Relaxed structures: Fm-3m Pb(110) on I4/mmm Li2CN2(101)

4 cells of Pb(110) on 4 of Li2CN2(101), with [001] along [11-1]; the film is strained by +2.1% and −3.4% in the plane and +0.6% along its normal. The learned potential PET-MAD placed the film on the substrate, for up to three pairs of terminations. DFT then relaxed up to 6 Å on each side of the interface, with the rest of the substrate held and the rest of the film rigid, and the same atoms of each slab alone.

The interface (C24Li48N48Pb28), relaxed in r2SCAN+rVV10:
148
Lattice="-1.8176 4.7268 0 -12.7232 -4.7268 0 0 0 44.8" pbc="T T F"
Li -10.906 -0.45 6.922
Li -7.27 -0.451 6.922
Li -3.635 -0.451 6.922
Li -1.818 4.276 6.922
N -12.721 -1.202 7.214
N -9.085 -1.202 7.214
N -5.45 -1.202 7.214
N -3.633 3.525 7.214
C -12.722 -2.346 7.641
C -9.087 -2.346 7.641
C -7.269 2.38 7.641
C -3.634 2.38 7.641
N -12.723 -3.498 8.075
N -10.906 1.228 8.075
N -7.27 1.228 8.075
N -3.635 1.228 8.075
Li -12.722 0.399 8.476
Li -9.087 0.399 8.476
Li -5.452 0.399 8.476
Li -1.817 0.399 8.476
Li -12.726 -3.586 10.137
Li -10.908 1.141 10.137
Li -7.273 1.141 10.137
Li -3.638 1.141 10.137
N -12.725 0.27 10.528
N -9.089 0.27 10.528
N -5.454 0.27 10.528
N -1.819 0.27 10.528
C -12.724 -0.865 10.989
C -9.089 -0.865 10.989
C -5.454 -0.865 10.989
C -3.636 3.862 10.989
N -12.723 -2 11.45
N -9.088 -2 11.45
N -5.453 -2 11.45
N -3.635 2.727 11.45
Li -10.906 -2.879 11.815
Li -9.088 1.848 11.815
Li -5.453 1.848 11.815
Li -1.818 1.848 11.815
Li -12.723 -2.18 13.493
Li -9.088 -2.18 13.493
Li -7.27 2.547 13.493
Li -3.635 2.547 13.493
N -10.906 -3.058 13.859
N -9.088 1.669 13.859
N -5.453 1.669 13.859
N -1.818 1.669 13.859
C -12.723 0.533 14.332
C -9.088 0.533 14.332
C -5.453 0.533 14.332
C -1.818 0.533 14.332
N -12.723 -0.603 14.805
N -9.088 -0.603 14.805
N -5.453 -0.602 14.805
N -1.818 -0.602 14.805
Li -10.906 -1.481 15.171
Li -7.27 -1.481 15.171
Li -5.453 3.246 15.171
Li -1.818 3.246 15.171
Li -12.723 -0.782 16.849
Li -9.088 -0.782 16.849
Li -5.453 -0.782 16.849
Li -3.635 3.945 16.849
N -10.906 -1.66 17.215
N -7.27 -1.66 17.215
N -5.453 3.067 17.215
N -1.818 3.067 17.215
C -10.906 -2.796 17.688
C -9.088 1.931 17.688
C -5.453 1.931 17.688
C -1.818 1.931 17.688
N -10.906 -3.931 18.161
N -9.088 0.795 18.161
N -5.453 0.795 18.161
N -1.818 0.795 18.161
Li -10.906 -0.083 18.527
Li -7.27 -0.083 18.527
Li -3.635 -0.083 18.527
Li -1.818 4.644 18.527
Li -12.723 0.616 20.205
Li -9.088 0.616 20.205
Li -5.453 0.616 20.205
Li -1.818 0.616 20.205
N -10.905 -0.26 20.58
N -7.274 -0.263 20.577
N -3.637 -0.25 20.577
N -1.815 4.478 20.579
C -10.897 -1.396 21.046
C -7.273 -1.399 21.042
C -5.463 3.336 21.033
C -1.817 3.338 21.035
N -10.89 -2.531 21.514
N -7.273 -2.535 21.509
N -5.471 2.197 21.489
N -1.819 2.198 21.492
Li -12.723 -3.383 21.87
Li -10.896 1.325 21.878
Li -7.273 1.324 21.879
Li -3.649 1.344 21.872
Li -1.838 2.037 23.531
Li -5.479 2.068 23.538
Li -10.89 -2.695 23.55
Li -7.256 -2.67 23.551
N -12.722 -3.499 23.938
N -3.658 1.251 23.937
N -10.892 1.19 23.965
N -7.275 1.209 23.954
C -12.724 -4.658 24.349
C -10.888 0.041 24.391
C -7.275 0.053 24.373
C -3.668 0.09 24.35
N -1.822 3.636 24.742
N -10.887 -1.111 24.822
N -7.281 -1.094 24.807
N -3.676 -1.064 24.753
Li -12.739 -1.861 25.069
Li -3.672 2.927 25.076
Li -9.061 -1.902 25.188
Li -5.454 -1.853 25.192
Pb -11.23 -0.833 27.739
Pb -8.051 0.323 27.672
Pb -4.9 1.449 27.697
Pb -1.736 2.677 27.777
Pb -11.946 -3.822 29.118
Pb -8.772 -2.609 29.108
Pb -5.586 -1.454 29.157
Pb -2.402 -0.309 29.16
Pb -8.101 0.317 30.971
Pb -4.908 1.498 30.964
Pb -11.261 -0.867 31.079
Pb -1.702 2.663 31.052
Pb -11.95 -3.826 32.767
Pb -8.769 -2.645 32.767
Pb -5.588 -1.463 32.767
Pb -2.408 -0.281 32.767
Pb -11.265 -0.871 34.494
Pb -8.084 0.31 34.494
Pb -4.903 1.492 34.494
Pb -1.722 2.674 34.494
Pb -11.957 -3.834 36.323
Pb -8.776 -2.652 36.323
Pb -5.596 -1.47 36.323
Pb -2.415 -0.289 36.323
Pb -11.273 -0.879 37.83
Pb -8.092 0.303 37.83
Pb -4.912 1.485 37.83
Pb -1.731 2.666 37.83

The strained slab of Fm-3m Pb(110) alone (Pb28), relaxed in r2SCAN+rVV10:
28
Lattice="-1.8176 4.7268 0 -12.7232 -4.7268 0 0 0 24" pbc="T T F"
Pb -11.3 -0.877 6.969
Pb -8.119 0.305 6.969
Pb -4.939 1.486 6.969
Pb -1.758 2.668 6.969
Pb -11.981 -3.832 8.412
Pb -8.8 -2.65 8.412
Pb -5.619 -1.468 8.412
Pb -2.438 -0.287 8.412
Pb -11.296 -0.874 10.263
Pb -8.115 0.307 10.263
Pb -4.934 1.489 10.263
Pb -1.753 2.671 10.263
Pb -11.976 -3.828 12.021
Pb -8.795 -2.646 12.021
Pb -5.615 -1.464 12.021
Pb -2.434 -0.282 12.021
Pb -11.291 -0.872 13.749
Pb -8.111 0.309 13.749
Pb -4.93 1.491 13.749
Pb -1.749 2.673 13.749
Pb -11.983 -3.835 15.578
Pb -8.803 -2.653 15.578
Pb -5.622 -1.472 15.578
Pb -2.441 -0.29 15.578
Pb -11.3 -0.88 17.085
Pb -8.119 0.302 17.085
Pb -4.938 1.484 17.085
Pb -1.757 2.665 17.085
